Relaxed structures: amorphous Sc0.8Al0.2O0.91N0.39 on 4H-SiC

The learned potential PET-MAD made the insulator by melting and quenching. DFT then relaxed each cell, the stacks only partly.

A periodic stack with two interfaces, and hydrogen caps where the channel is cut (Al9C120H24N21O48Sc36Si120), relaxed in r2SCAN:
378
Lattice="9.2284 5.328 0 -9.2284 5.328 0 0 0 46.1541" pbc="T T T"
Si 4.634 7.977 0.021
Si 6.148 5.34 0.07
Si -4.593 7.987 0.072
Si -1.522 7.997 0.361
C 0.02 1.754 0.635
C -4.609 4.431 0.613
C -1.528 4.456 0.592
C 1.553 4.452 0.604
C 7.704 4.453 0.616
C -6.125 7.078 0.616
C -3.061 7.079 0.619
C 0.028 7.105 0.604
C 3.082 7.082 0.563
C 1.542 9.762 0.578
C -3.057 1.781 0.656
C 4.641 4.423 0.673
Si -3.074 1.782 2.522
Si 0.009 1.77 2.497
Si -7.686 4.441 2.477
Si -4.612 4.435 2.498
Si -1.534 4.439 2.487
Si 1.535 4.441 2.488
Si 4.607 4.442 2.538
Si 7.697 4.451 2.547
Si -6.154 7.095 2.501
Si 0.012 7.101 2.538
Si 3.075 7.101 2.482
Si -3.078 7.092 2.554
C -1.538 0.888 3.142
C 1.538 0.888 3.142
C -6.152 3.552 3.142
C -3.076 3.552 3.142
C 0 3.552 3.142
C 3.076 3.552 3.142
C 6.152 3.552 3.142
C -4.614 6.216 3.142
C -1.538 6.216 3.142
C 1.538 6.216 3.142
C 4.614 6.216 3.142
C 0 8.88 3.142
Si -1.538 0.888 5.036
Si 1.538 0.888 5.036
Si -6.152 3.552 5.036
Si -3.076 3.552 5.036
Si 0 3.552 5.036
Si 3.076 3.552 5.036
Si 6.152 3.552 5.036
Si -4.614 6.216 5.036
Si -1.538 6.216 5.036
Si 1.538 6.216 5.036
Si 4.614 6.216 5.036
Si 0 8.88 5.036
C -3.076 1.776 5.666
C 0 1.776 5.666
C 3.076 1.776 5.666
C -7.69 4.44 5.666
C -4.614 4.44 5.666
C -1.538 4.44 5.666
C 1.538 4.44 5.666
C 4.614 4.44 5.666
C 7.69 4.44 5.666
C -3.076 7.104 5.666
C 0 7.104 5.666
C 3.076 7.104 5.666
Si -3.076 1.776 7.554
Si 0 1.776 7.554
Si 3.076 1.776 7.554
Si -7.69 4.44 7.554
Si -4.614 4.44 7.554
Si -1.538 4.44 7.554
Si 1.538 4.44 7.554
Si 4.614 4.44 7.554
Si 7.69 4.44 7.554
Si -3.076 7.104 7.554
Si 0 7.104 7.554
Si 3.076 7.104 7.554
C 0 0 8.178
C -4.614 2.664 8.178
C -1.538 2.664 8.178
C 1.538 2.664 8.178
C 4.614 2.664 8.178
C -6.152 5.328 8.178
C -3.076 5.328 8.178
C 0 5.328 8.178
C 3.076 5.328 8.178
C 6.152 5.328 8.178
C -1.538 7.992 8.178
C 1.538 7.992 8.178
Si 0 0 10.071
Si -4.614 2.664 10.071
Si -1.538 2.664 10.071
Si 1.538 2.664 10.071
Si 4.614 2.664 10.071
Si -6.152 5.328 10.071
Si -3.076 5.328 10.071
Si 0 5.328 10.071
Si 3.076 5.328 10.071
Si 6.152 5.328 10.071
Si -1.538 7.992 10.071
Si 1.538 7.992 10.071
C -3.076 1.776 10.702
C 0 1.776 10.702
C 3.076 1.776 10.702
C -7.69 4.44 10.702
C -4.614 4.44 10.702
C -1.538 4.44 10.702
C 1.538 4.44 10.702
C 4.614 4.44 10.702
C 7.69 4.44 10.702
C -3.076 7.104 10.702
C 0 7.104 10.702
C 3.076 7.104 10.702
H -3.076 1.776 11.772
H 0 1.776 11.772
H 3.076 1.776 11.772
H -7.69 4.44 11.772
H -4.614 4.44 11.772
H -1.538 4.44 11.772
H 1.538 4.44 11.772
H 4.614 4.44 11.772
H 7.69 4.44 11.772
H -3.076 7.104 11.772
H 0 7.104 11.772
H 3.076 7.104 11.772
H -3.076 1.776 15.632
H 0 1.776 15.632
H 3.076 1.776 15.632
H -7.69 4.44 15.632
H -4.614 4.44 15.632
H -1.538 4.44 15.632
H 1.538 4.44 15.632
H 4.614 4.44 15.632
H 7.69 4.44 15.632
H -3.076 7.104 15.632
H 0 7.104 15.632
H 3.076 7.104 15.632
C -3.076 1.776 16.702
C 0 1.776 16.702
C 3.076 1.776 16.702
C -7.69 4.44 16.702
C -4.614 4.44 16.702
C -1.538 4.44 16.702
C 1.538 4.44 16.702
C 4.614 4.44 16.702
C 7.69 4.44 16.702
C -3.076 7.104 16.702
C 0 7.104 16.702
C 3.076 7.104 16.702
Si 0 0 17.333
Si -4.614 2.664 17.333
Si -1.538 2.664 17.333
Si 1.538 2.664 17.333
Si 4.614 2.664 17.333
Si -6.152 5.328 17.333
Si -3.076 5.328 17.333
Si 0 5.328 17.333
Si 3.076 5.328 17.333
Si 6.152 5.328 17.333
Si -1.538 7.992 17.333
Si 1.538 7.992 17.333
C 0 0 19.227
C -4.614 2.664 19.227
C -1.538 2.664 19.227
C 1.538 2.664 19.227
C 4.614 2.664 19.227
C -6.152 5.328 19.227
C -3.076 5.328 19.227
C 0 5.328 19.227
C 3.076 5.328 19.227
C 6.152 5.328 19.227
C -1.538 7.992 19.227
C 1.538 7.992 19.227
Si -3.076 1.776 19.85
Si 0 1.776 19.85
Si 3.076 1.776 19.85
Si -7.69 4.44 19.85
Si -4.614 4.44 19.85
Si -1.538 4.44 19.85
Si 1.538 4.44 19.85
Si 4.614 4.44 19.85
Si 7.69 4.44 19.85
Si -3.076 7.104 19.85
Si 0 7.104 19.85
Si 3.076 7.104 19.85
C -3.076 1.776 21.738
C 0 1.776 21.738
C 3.076 1.776 21.738
C -7.69 4.44 21.738
C -4.614 4.44 21.738
C -1.538 4.44 21.738
C 1.538 4.44 21.738
C 4.614 4.44 21.738
C 7.69 4.44 21.738
C -3.076 7.104 21.738
C 0 7.104 21.738
C 3.076 7.104 21.738
Si -1.538 0.888 22.369
Si 1.538 0.888 22.369
Si -6.152 3.552 22.369
Si -3.076 3.552 22.369
Si 0 3.552 22.369
Si 3.076 3.552 22.369
Si 6.152 3.552 22.369
Si -4.614 6.216 22.369
Si -1.538 6.216 22.369
Si 1.538 6.216 22.369
Si 4.614 6.216 22.369
Si 0 8.88 22.369
C -1.538 0.888 24.262
C 1.538 0.888 24.262
C -6.152 3.552 24.262
C -3.076 3.552 24.262
C 0 3.552 24.262
C 3.076 3.552 24.262
C 6.152 3.552 24.262
C -4.614 6.216 24.262
C -1.538 6.216 24.262
C 1.538 6.216 24.262
C 4.614 6.216 24.262
C 0 8.88 24.262
Si -0.005 1.777 24.89
Si -4.618 4.437 24.908
Si -1.54 4.444 24.891
Si 1.535 4.438 24.894
Si 4.613 4.441 24.892
Si 7.692 4.441 24.898
Si -6.151 7.1 24.887
Si -3.073 7.103 24.887
Si -0.001 7.107 24.889
Si 3.071 7.106 24.898
Si 6.147 7.101 24.892
Si 1.537 9.763 24.906
C -0.021 1.789 26.769
C -4.627 4.432 26.826
C 1.525 4.435 26.794
C 4.603 4.444 26.799
C 7.684 4.447 26.787
C -1.555 4.45 26.774
C -6.152 7.099 26.767
C -3.075 7.107 26.768
C -0.006 7.112 26.758
C 3.056 7.105 26.799
C 6.126 7.097 26.789
C 1.535 9.757 26.79
Si 0 0.009 27.441
Si 1.529 2.646 27.363
Si -1.567 2.675 27.375
Si -6.167 5.326 27.442
Si -3.093 5.34 27.397
Si 3.052 5.33 27.394
Si 6.155 5.321 27.398
Si -0.02 5.352 27.423
Si -4.613 7.978 27.372
Si -1.526 7.999 27.421
Si 1.508 7.987 27.426
Si 4.585 7.982 27.436
O 1.563 2.551 29.026
O -1.76 2.759 29.015
O -4.501 8.005 29.023
N 0.065 0.097 29.124
O 3.032 5.313 29.072
O 6.159 5.319 29.09
O -6.257 5.42 29.063
O -3.081 5.42 29.059
N -0.032 5.414 29.124
O 1.47 7.835 29.093
O 4.53 7.872 29.099
N -1.461 8.002 29.14
Al -7.66 6.208 29.778
Sc -1.58 4.494 30.147
Al 0.008 7.108 30.078
Sc -2.977 7.159 30.148
Sc -3.116 1.806 30.233
Sc 1.395 4.292 30.221
Sc 4.468 4.308 30.24
Sc -1.277 9.853 30.235
Sc 2.978 7.223 30.423
O -0.138 3.556 31.27
O -1.497 6.291 31.329
N 4.518 6.094 31.421
O -0.072 8.56 31.408
N 2.917 3.53 31.486
O 6.002 3.517 31.515
O -7.572 6.051 31.537
N 1.464 6.199 31.473
O 7.442 6.154 31.532
O -2.91 3.512 31.623
O 3.023 8.672 32.387
Sc 1.182 9.622 32.487
Sc -4.465 4.323 32.654
Sc 2.976 5.131 32.702
O -4.796 6.297 32.737
Sc 2.527 2.055 32.811
Sc -1.146 3.104 32.803
Sc 6.045 5.599 32.781
Sc -0.031 6.532 32.897
Sc -3.688 7.909 33.276
O -0.954 4.846 33.832
O 3.83 3.414 33.998
O -2.235 1.725 34.108
O 0.817 8.193 34.067
O 0.523 2.658 34.164
O -8.252 5.414 34.178
O 1.642 5.725 34.239
O 4.348 6.262 34.194
Sc 2.707 7.538 34.218
O 6.322 4.278 34.266
N -4.123 3.828 34.661
O -2.234 7.157 34.656
Sc -0.535 1.131 35.01
Al 5.512 7.364 35.095
Sc 0.702 4.336 35.343
Sc -2.411 5.187 35.251
Al -2.176 8.679 35.575
Sc 4.336 4.552 35.724
Sc 1.148 9.525 35.733
O 2.869 8.469 35.969
Al -5.23 4.6 36.118
O -0.84 9.715 36.156
O 2.487 3.823 36.392
O -6.713 5.641 36.455
O 5.444 6.341 36.526
N -0.999 4.511 36.699
O -1.017 1.606 36.844
N 5.824 3.591 36.931
N -3.81 5.453 36.911
Sc 2.255 2.145 37.54
Sc 6.948 5.432 37.553
Al -0.771 3.025 37.913
Al -2.358 4.933 37.957
Sc -3.888 7.224 38.033
O 0.761 2.598 38.58
O -5.624 7.246 39
N -2.154 3.517 39.13
O -2.505 6.322 39.096
O 7.451 5.585 39.483
Sc -2.029 2.094 40.608
Sc -2.858 5.049 40.681
Sc -6.116 6.973 41.012
Sc -1.467 9.659 41.134
O -4.633 5.676 41.667
N 0.157 8.797 41.729
O -0.725 2.838 41.865
O 6.407 5.849 41.927
O -3.283 3.328 42.049
N -1.815 6.061 42.018
O -7.609 6.168 42.018
N 3.954 3.108 42.145
O -2.385 8.612 42.739
Sc -3.577 6.97 42.919
Sc 5.268 4.531 42.992
Sc -0.606 7.495 43
Sc 1.355 9.765 43.16
Sc 0.272 1.794 43.314
Sc -1.37 4.449 43.252
Sc -4.606 4.319 43.36
Sc -2.913 1.834 43.531
Al 3.087 3.3 43.755
Al 1.745 6.134 44.026
N 3.214 5.133 44.316
N -3.167 5.363 44.347
N 0.056 5.529 44.322
N 1.49 7.9 44.289
N -0.019 10.626 44.326
O -6.131 5.12 44.443
O -4.518 2.643 44.515
N -1.423 2.684 44.463
N 1.628 2.653 44.465
O 4.669 2.747 44.578
O 6.089 5.412 44.605
Si -9.206 5.334 46.016
Si 1.555 8.02 46.03
Si -1.488 2.662 46.149
Si 1.543 2.652 46.134
Si -6.148 5.299 46.092
Si -3.079 5.297 46.063
Si 0.003 5.322 46.061
Si 3.144 5.271 46.105

A periodic stack with two interfaces, and hydrogen caps where the channel is cut (Al9C120H24N21O48Sc36Si120), relaxed in r2SCAN:
378
Lattice="9.2284 5.328 0 -9.2284 5.328 0 0 0 43.6337" pbc="T T T"
Si 0.01 0.043 -0.002
Si -3.077 5.355 0.016
Si -1.497 8.011 0.009
Si -1.533 2.679 0.091
C -3.074 1.787 0.614
C 1.552 4.441 0.604
C -7.679 4.464 0.566
C -4.604 4.458 0.611
C -1.534 4.463 0.622
C 4.634 4.465 0.603
C 7.707 4.457 0.6
C -6.136 7.111 0.608
C -3.049 7.13 0.604
C 3.086 7.136 0.604
C 0.004 1.794 0.655
C 0.012 7.13 0.654
Si 0.004 1.779 2.526
Si 3.079 1.778 2.496
Si -7.686 4.444 2.491
Si -4.614 4.441 2.502
Si -1.537 4.444 2.517
Si 1.543 4.437 2.492
Si 4.616 4.444 2.495
Si 7.692 4.441 2.507
Si -3.071 7.108 2.506
Si 0.003 7.107 2.522
Si 3.079 7.109 2.494
Si 6.146 7.103 2.51
C -1.538 0.888 3.142
C 1.538 0.888 3.142
C -6.152 3.552 3.142
C -3.076 3.552 3.142
C 0 3.552 3.142
C 3.076 3.552 3.142
C 6.152 3.552 3.142
C -4.614 6.216 3.142
C -1.538 6.216 3.142
C 1.538 6.216 3.142
C 4.614 6.216 3.142
C 0 8.88 3.142
Si -1.538 0.888 5.036
Si 1.538 0.888 5.036
Si -6.152 3.552 5.036
Si -3.076 3.552 5.036
Si 0 3.552 5.036
Si 3.076 3.552 5.036
Si 6.152 3.552 5.036
Si -4.614 6.216 5.036
Si -1.538 6.216 5.036
Si 1.538 6.216 5.036
Si 4.614 6.216 5.036
Si 0 8.88 5.036
C -3.076 1.776 5.666
C 0 1.776 5.666
C 3.076 1.776 5.666
C -7.69 4.44 5.666
C -4.614 4.44 5.666
C -1.538 4.44 5.666
C 1.538 4.44 5.666
C 4.614 4.44 5.666
C 7.69 4.44 5.666
C -3.076 7.104 5.666
C 0 7.104 5.666
C 3.076 7.104 5.666
Si -3.076 1.776 7.554
Si 0 1.776 7.554
Si 3.076 1.776 7.554
Si -7.69 4.44 7.554
Si -4.614 4.44 7.554
Si -1.538 4.44 7.554
Si 1.538 4.44 7.554
Si 4.614 4.44 7.554
Si 7.69 4.44 7.554
Si -3.076 7.104 7.554
Si 0 7.104 7.554
Si 3.076 7.104 7.554
C 0 0 8.178
C -4.614 2.664 8.178
C -1.538 2.664 8.178
C 1.538 2.664 8.178
C 4.614 2.664 8.178
C -6.152 5.328 8.178
C -3.076 5.328 8.178
C 0 5.328 8.178
C 3.076 5.328 8.178
C 6.152 5.328 8.178
C -1.538 7.992 8.178
C 1.538 7.992 8.178
Si 0 0 10.071
Si -4.614 2.664 10.071
Si -1.538 2.664 10.071
Si 1.538 2.664 10.071
Si 4.614 2.664 10.071
Si -6.152 5.328 10.071
Si -3.076 5.328 10.071
Si 0 5.328 10.071
Si 3.076 5.328 10.071
Si 6.152 5.328 10.071
Si -1.538 7.992 10.071
Si 1.538 7.992 10.071
C -3.076 1.776 10.702
C 0 1.776 10.702
C 3.076 1.776 10.702
C -7.69 4.44 10.702
C -4.614 4.44 10.702
C -1.538 4.44 10.702
C 1.538 4.44 10.702
C 4.614 4.44 10.702
C 7.69 4.44 10.702
C -3.076 7.104 10.702
C 0 7.104 10.702
C 3.076 7.104 10.702
H -3.076 1.776 11.772
H 0 1.776 11.772
H 3.076 1.776 11.772
H -7.69 4.44 11.772
H -4.614 4.44 11.772
H -1.538 4.44 11.772
H 1.538 4.44 11.772
H 4.614 4.44 11.772
H 7.69 4.44 11.772
H -3.076 7.104 11.772
H 0 7.104 11.772
H 3.076 7.104 11.772
H -3.076 1.776 15.632
H 0 1.776 15.632
H 3.076 1.776 15.632
H -7.69 4.44 15.632
H -4.614 4.44 15.632
H -1.538 4.44 15.632
H 1.538 4.44 15.632
H 4.614 4.44 15.632
H 7.69 4.44 15.632
H -3.076 7.104 15.632
H 0 7.104 15.632
H 3.076 7.104 15.632
C -3.076 1.776 16.702
C 0 1.776 16.702
C 3.076 1.776 16.702
C -7.69 4.44 16.702
C -4.614 4.44 16.702
C -1.538 4.44 16.702
C 1.538 4.44 16.702
C 4.614 4.44 16.702
C 7.69 4.44 16.702
C -3.076 7.104 16.702
C 0 7.104 16.702
C 3.076 7.104 16.702
Si 0 0 17.333
Si -4.614 2.664 17.333
Si -1.538 2.664 17.333
Si 1.538 2.664 17.333
Si 4.614 2.664 17.333
Si -6.152 5.328 17.333
Si -3.076 5.328 17.333
Si 0 5.328 17.333
Si 3.076 5.328 17.333
Si 6.152 5.328 17.333
Si -1.538 7.992 17.333
Si 1.538 7.992 17.333
C 0 0 19.227
C -4.614 2.664 19.227
C -1.538 2.664 19.227
C 1.538 2.664 19.227
C 4.614 2.664 19.227
C -6.152 5.328 19.227
C -3.076 5.328 19.227
C 0 5.328 19.227
C 3.076 5.328 19.227
C 6.152 5.328 19.227
C -1.538 7.992 19.227
C 1.538 7.992 19.227
Si -3.076 1.776 19.85
Si 0 1.776 19.85
Si 3.076 1.776 19.85
Si -7.69 4.44 19.85
Si -4.614 4.44 19.85
Si -1.538 4.44 19.85
Si 1.538 4.44 19.85
Si 4.614 4.44 19.85
Si 7.69 4.44 19.85
Si -3.076 7.104 19.85
Si 0 7.104 19.85
Si 3.076 7.104 19.85
C -3.076 1.776 21.738
C 0 1.776 21.738
C 3.076 1.776 21.738
C -7.69 4.44 21.738
C -4.614 4.44 21.738
C -1.538 4.44 21.738
C 1.538 4.44 21.738
C 4.614 4.44 21.738
C 7.69 4.44 21.738
C -3.076 7.104 21.738
C 0 7.104 21.738
C 3.076 7.104 21.738
Si -1.538 0.888 22.369
Si 1.538 0.888 22.369
Si -6.152 3.552 22.369
Si -3.076 3.552 22.369
Si 0 3.552 22.369
Si 3.076 3.552 22.369
Si 6.152 3.552 22.369
Si -4.614 6.216 22.369
Si -1.538 6.216 22.369
Si 1.538 6.216 22.369
Si 4.614 6.216 22.369
Si 0 8.88 22.369
C -1.538 0.888 24.262
C 1.538 0.888 24.262
C -6.152 3.552 24.262
C -3.076 3.552 24.262
C 0 3.552 24.262
C 3.076 3.552 24.262
C 6.152 3.552 24.262
C -4.614 6.216 24.262
C -1.538 6.216 24.262
C 1.538 6.216 24.262
C 4.614 6.216 24.262
C 0 8.88 24.262
Si -0.004 1.774 24.874
Si 3.075 1.778 24.884
Si -4.611 4.436 24.895
Si -1.54 4.432 24.892
Si 1.535 4.435 24.897
Si 4.612 4.437 24.905
Si -3.081 7.1 24.903
Si 0 7.098 24.896
Si 3.079 7.097 24.91
Si 6.152 7.098 24.9
Si -1.543 9.763 24.893
Si 1.533 9.761 24.885
C -0.02 1.758 26.756
C 3.058 1.768 26.776
C -4.613 4.429 26.783
C -1.546 4.405 26.797
C 1.519 4.408 26.82
C 4.596 4.416 26.813
C -3.09 7.084 26.811
C -0.01 7.077 26.8
C 3.078 7.072 26.801
C 6.155 7.077 26.802
C -1.558 9.745 26.808
C 1.514 9.747 26.766
Si -6.171 5.309 27.328
Si -1.545 2.629 27.421
Si 1.505 2.608 27.377
Si -3.074 5.3 27.426
Si -0.024 5.3 27.4
Si 3.06 5.301 27.447
Si 6.12 5.306 27.414
Si 9.215 5.32 27.38
Si -1.548 7.963 27.395
Si 1.548 7.968 27.448
Si -4.64 7.962 27.482
Si 4.619 7.974 27.466
O -0.145 0.143 29.018
O -6.233 5.324 28.965
O 1.382 2.489 29.081
O -1.466 2.59 29.108
N -4.539 2.688 29.149
O 2.999 5.116 29.102
O -2.898 5.318 29.072
O -0.035 5.28 29.095
O 6.08 5.274 29.115
O -1.526 7.964 29.085
N 1.566 7.979 29.142
N -4.698 7.917 29.198
Sc -6.095 3.599 30.019
Al -0.016 1.61 30.148
Sc 0.146 7.14 30.189
Sc 1.449 4.315 30.251
Sc -6.227 6.844 30.304
Sc -3.228 6.973 30.319
Sc -1.532 9.763 30.274
Sc 4.512 4.358 30.396
Sc 5.945 7.072 30.374
Sc -1.723 4.328 30.494
O -1.361 0.879 31.221
O -0.045 3.234 31.211
O 1.275 0.758 31.302
O 2.883 3.386 31.347
O -4.722 5.879 31.296
O -1.562 6.236 31.381
N -2.995 8.843 31.516
O -0.146 8.84 31.537
O 1.103 5.843 31.614
O -2.725 3.13 31.762
N 4.659 6.198 31.831
N 2.753 8.945 32.114
Al 1.153 9.883 32.306
Sc 2.772 6.772 32.56
Al -5.29 4.964 32.72
Sc -1.503 7.842 32.747
Sc -1.003 2.124 32.882
Sc 5.679 4.735 33.245
Sc 2.408 2.958 33.337
Al 0.285 5.568 33.255
Al 5.197 7.583 33.271
O -6.049 6.264 33.645
O -4.169 4.026 33.705
O 0.393 7.238 33.841
O 4.204 3.626 33.919
O 1.543 4.662 34.063
N 6.618 6.652 34.066
O 0.805 9.942 34.089
N -1.22 5.148 34.191
N 0.552 2.113 34.291
N 3.578 7.016 34.356
N -2.238 8.706 34.492
Sc -2.903 4.651 35.094
Sc 1.834 8.239 35.158
Sc -7.144 6.086 35.282
Sc -0.889 9.967 35.349
Sc 0.121 3.749 35.489
Sc -1.14 6.92 35.571
Sc -4.298 8.169 35.607
Al -2.593 1.723 35.857
Al 3.79 6.18 36.019
O -3.125 6.357 36.134
O -1.861 3.289 36.229
O -6.399 4.364 36.162
O 3.22 2.046 36.25
O 0.032 8.481 36.345
N 4.383 4.557 36.73
O 5.107 7.225 36.738
O 7.439 5.793 36.773
O 2.423 7.079 36.891
O 0.765 3.163 37.245
O -0.618 5.926 37.159
Sc -5.468 3.254 37.623
Sc 2.736 3.447 37.682
Sc 5.84 5.256 38.152
Sc 0.546 7.236 38.181
Sc -2.705 5.598 38.321
Sc -1.021 2.681 38.387
N -2.801 3.701 39.277
O 3.228 8.788 39.414
N -4.306 6.218 39.455
N 3.066 3.521 39.616
O 6.282 3.837 39.551
O 4.766 6.224 39.55
N -1.266 1.083 39.685
O 1.383 6.327 39.749
O -0.038 8.487 39.655
O -1.45 6.291 39.765
O -0.061 3.417 39.939
Sc -1.197 9.849 40.543
Sc -4.638 4.503 40.605
Sc -3.051 1.848 40.689
Sc -3.043 7.287 40.693
Sc 1.548 4.439 40.797
Sc 4.562 4.488 40.803
Sc -6.06 7.145 40.787
Sc 3.023 7.213 40.792
Sc -1.488 4.554 40.907
Al 0.065 7.132 40.966
Al -0.118 1.876 41.097
N -4.555 2.735 41.839
N 1.461 2.528 41.872
O -6.019 5.36 41.926
N 3.094 5.406 41.884
O 6.25 5.371 41.931
N -0.006 5.494 41.933
N -4.559 8.012 41.89
O -1.375 8.041 41.946
O -0.081 0.212 41.981
O -1.511 2.676 42.032
O -3.076 5.392 41.97
O 1.444 7.926 41.971
Si -4.601 2.693 43.557
Si 1.546 2.652 43.584
Si 4.626 2.686 43.6
Si -6.123 5.346 43.58
Si 6.173 5.346 43.61
Si 0.025 5.364 43.622
Si 3.084 5.356 43.585
Si 1.537 8 43.627
